Relaxed point defects in TiGaPtCo (F-43m)

Each is one defect in a periodic cell, named by the atoms that it adds and removes. Nearby atoms may have rearranged, and its site needn't be the most stable one. Unless it was free, the lattice is the bulk crystal's, which may come from another functional.

One Ga vacancy (Co16Ga15Pt16Ti16, net moment 29 μB), relaxed in r2SCAN:
63
Lattice="-6.0719 6.0719 -6.0719 6.0719 6.0719 -6.0719 6.0719 -6.0719 -6.0719" pbc="T T T"
Pt 4.559 4.559 -16.691
Co 7.587 1.527 -13.659
Pt 7.585 4.547 -13.657
Co 4.557 4.557 -13.671
Co 1.527 7.587 -13.659
Pt 4.547 7.585 -13.657
Ti 0.011 0.011 -12.133
Ga 3.04 0.014 -12.13
Ga 0.014 3.04 -12.13
Ti 3.036 3.036 -12.119
Ga 6.058 3.032 -12.13
Ga 3.032 6.058 -12.13
Ti 6.061 6.061 -12.133
Co 7.587 -1.515 -10.617
Pt 1.545 1.545 -10.598
Pt 7.597 1.513 -10.63
Co 10.617 1.515 -10.628
Co 4.512 1.56 -10.584
Co 1.56 4.512 -10.584
Pt 4.526 4.526 -10.598
Co -1.515 7.587 -10.617
Pt 1.513 7.597 -10.63
Co 1.515 10.617 -10.628
Ga 0.014 0.014 -9.104
Ti 3.036 0.025 -9.108
Ga 6.058 0.014 -9.112
Ti 9.108 0 -9.108
Ti 0.025 3.036 -9.108
Ti 6.047 3.036 -9.108
Ti 3.036 6.047 -9.108
Ga 0.014 6.058 -9.112
Ga 6.058 6.058 -9.104
Ti 0 9.108 -9.108
Pt 4.559 -4.547 -7.585
Co 4.557 -1.527 -7.587
Pt 7.585 -1.513 -7.597
Pt 4.526 1.545 -7.617
Co 1.56 1.56 -7.632
Pt 1.545 4.526 -7.617
Co 4.512 4.512 -7.632
Pt -4.547 4.559 -7.585
Co -1.527 4.557 -7.587
Pt -1.513 7.585 -7.597
Ti 3.036 -3.036 -6.072
Ga 3.032 0.014 -6.086
Ti 6.061 0.011 -6.083
Ti -3.036 3.036 -6.072
Ga 0.014 3.032 -6.086
Ti 3.036 3.036 -6.097
Ga 6.058 3.04 -6.086
Ti 0.011 6.061 -6.083
Ga 3.04 6.058 -6.086
Co 1.527 -1.515 -4.557
Pt 4.547 -1.513 -4.559
Co -1.515 1.527 -4.557
Pt -1.513 4.547 -4.559
Pt 1.513 1.513 -4.547
Ga 3.036 -3.036 -3.036
Ti 3.036 0 -3.036
Ga -3.036 3.036 -3.036
Ti 0 3.036 -3.036
Ga 3.036 3.036 -3.036
Co 1.515 1.515 -1.527
